Relaxed crystal structures

NiI2 (Pnnm), relaxed in r2SCAN+rVV10:
{"group": "Pnnm", "cell": {"a": 6.73, "b": 6.299, "c": 3.992}, "sites": [["Ni", "2a", 0, 0, 0], ["I", "4g", 0.3363, 0.2724, 0]]}

NiICl (I4/m), relaxed in r2SCAN+rVV10:
{"group": "I4/m", "cell": {"a": 12.618, "c": 3.76}, "sites": [["Ni", "8h", 0.1447, 0.334, 0], ["I", "8h", 0.3609, 0.3195, 0], ["Cl", "8h", 0.3487, 0.0446, 0]]}

NiICl (R3m), relaxed in r2SCAN+rVV10:
{"group": "R3m", "cell": {"a": 3.725, "c": 18.269}, "sites": [["Ni", "3a", 0, 0, 0], ["Cl", "3a", 0, 0, 0.2651], ["I", "3a", 0, 0, 0.7537]]}

NiI2 (Pnma), relaxed in r2SCAN+rVV10:
{"group": "Pnma", "cell": {"a": 12.658, "b": 3.957, "c": 6.867}, "sites": [["Ni", "4c", 0.1284, 0.25, 0.0696], ["I", "4c", 0.9889, 0.25, 0.7666], ["I", "4c", 0.252, 0.25, 0.4129]]}

NiIBr (Pnma), relaxed in r2SCAN+rVV10:
{"group": "Pnma", "cell": {"a": 12.199, "b": 3.826, "c": 6.53}, "sites": [["Ni", "4c", 0.1346, 0.25, 0.0678], ["I", "4c", 0.9875, 0.25, 0.7566], ["Br", "4c", 0.2558, 0.25, 0.4058]]}

NiIBr (I4/m), relaxed in r2SCAN+rVV10:
{"group": "I4/m", "cell": {"a": 13.152, "c": 3.85}, "sites": [["Ni", "8h", 0.15, 0.3293, 0], ["I", "8h", 0.3575, 0.3147, 0], ["Br", "8h", 0.3435, 0.0444, 0]]}

NiI2 (Fd-3m), relaxed in r2SCAN+rVV10:
{"group": "Fd-3m", "origin": 2, "cell": {"a": 11.152}, "sites": [["Ni", "16d", 0.5, 0.5, 0.5], ["I", "32e", 0.2547, 0.2547, 0.2547]]}

NiBr2 (I41/amd), relaxed in r2SCAN+rVV10:
{"group": "I4_1/amd", "origin": 1, "cell": {"a": 5.148, "c": 10.424}, "sites": [["Ni", "4a", 0, 0, 0], ["Br", "8e", 0, 0, 0.2337]]}
